Relaxed surfaces of AuGa (Pnma)

Miller indices refer to the conventional cell with roughly a = 6.3 Å, b = 3.4 Å, c = 6.4 Å. A slab's termination, or an adsorbate's site, needn't be the most stable one. Unless it was free, the lattice is the bulk crystal's, which may come from another functional.

A (011) slab (12 Au and 12 Ga atoms), relaxed in r2SCAN:
24
Lattice="6.1166 0 0 0 7.3227 0 0 0 22.6259" pbc="T T F"
Ga 4.139 0.696 7.286
Ga 5.036 4.358 7.286
Au -0.001 2.145 8.084
Au 3.027 2.899 8.063
Au 3.059 5.806 8.084
Au 0.031 6.56 8.063
Ga 1.928 0.708 8.979
Ga 1.131 4.369 8.979
Ga 4.992 2.749 10.371
Ga 4.183 6.41 10.371
Au 6.099 0.562 11.309
Au 3.041 1.271 11.317
Au 3.076 4.224 11.309
Au 0.017 4.932 11.317
Ga 1.125 2.746 12.255
Ga 1.934 6.407 12.255
Ga 4.986 1.126 13.647
Ga 4.189 4.787 13.647
Au 0.001 3.35 14.542
Au 3.058 7.011 14.542
Au 3.089 2.596 14.563
Au 6.085 6.257 14.563
Ga 1.08 1.137 15.34
Ga 1.978 4.799 15.34

A (011) slab with H added as an adsorbate (12 Au, 12 Ga and 1 H atoms), relaxed in r2SCAN with the first 12 atoms held:
25
Lattice="6.1166 0 0 0 7.3227 0 0 0 22.6259" pbc="T T F"
Ga 4.139 0.696 6.036
Ga 5.036 4.358 6.036
Au -0.001 2.145 6.834
Au 3.027 2.899 6.813
Au 3.059 5.806 6.834
Au 0.031 6.56 6.813
Ga 1.928 0.708 7.729
Ga 1.131 4.369 7.729
Ga 4.992 2.749 9.121
Ga 4.183 6.41 9.121
Au 6.099 0.562 10.059
Au 3.076 4.224 10.059
Au 3.071 1.258 10.045
Au 0.019 4.934 10.073
Ga 1.158 2.719 10.946
Ga 1.956 6.411 10.986
Ga 4.299 4.792 12.405
Ga 5.167 1.147 12.532
Au 3.118 2.573 13.151
Au 0.171 3.373 13.228
Au 0.17 6.26 13.154
Au 3.155 7.03 13.223
Ga 2.142 4.803 14.099
Ga 1.237 1.121 14.256
H 0.979 1.184 15.788

A (011) slab with H added as an adsorbate (12 Au, 12 Ga and 1 H atoms), relaxed in r2SCAN with the first 12 atoms held:
25
Lattice="6.1166 0 0 0 7.3227 0 0 0 22.6259" pbc="T T F"
Ga 4.139 0.696 6.036
Ga 5.036 4.358 6.036
Au -0.001 2.145 6.834
Au 3.027 2.899 6.813
Au 3.059 5.806 6.834
Au 0.031 6.56 6.813
Ga 1.928 0.708 7.729
Ga 1.131 4.369 7.729
Ga 4.992 2.749 9.121
Ga 4.183 6.41 9.121
Au 6.099 0.562 10.059
Au 3.076 4.224 10.059
Au 0.079 4.956 10.039
Au 3.015 1.26 10.066
Ga 1.092 2.751 11.033
Ga 1.953 6.435 11.18
Ga 4.669 0.96 12.31
Ga 3.928 4.771 12.459
Au 5.99 6.145 13.008
Au 2.843 2.526 13.205
Au 5.826 3.231 13.233
Au 2.841 6.877 13.683
Ga 0.779 1.046 14.018
Ga 1.673 4.629 14.169
H 3.366 7.037 15.217

A (011) slab with CO added as an adsorbate (12 Au, 1 C, 12 Ga and 1 O atoms), relaxed in r2SCAN with the first 12 atoms held:
26
Lattice="6.1166 0 0 0 7.3227 0 0 0 22.6259" pbc="T T F"
Ga 4.139 0.696 6.036
Ga 5.036 4.358 6.036
Au -0.001 2.145 6.834
Au 3.027 2.899 6.813
Au 3.059 5.806 6.834
Au 0.031 6.56 6.813
Ga 1.928 0.708 7.729
Ga 1.131 4.369 7.729
Ga 4.992 2.749 9.121
Ga 4.183 6.41 9.121
Au 6.099 0.562 10.059
Au 3.076 4.224 10.059
Au 3.043 1.258 10.067
Au 0.012 4.942 10.075
Ga 1.136 2.752 10.983
Ga 1.944 6.4 11.029
Ga 5.025 1.116 12.402
Ga 4.17 4.791 12.426
Au 0.02 3.367 13.269
Au 0.023 6.244 13.268
Au 3.106 6.99 13.324
Au 3.157 2.595 13.364
Ga 1.143 1.146 14.022
Ga 1.997 4.778 14.186
C 0.829 1.211 16.064
O 0.491 1.221 17.147
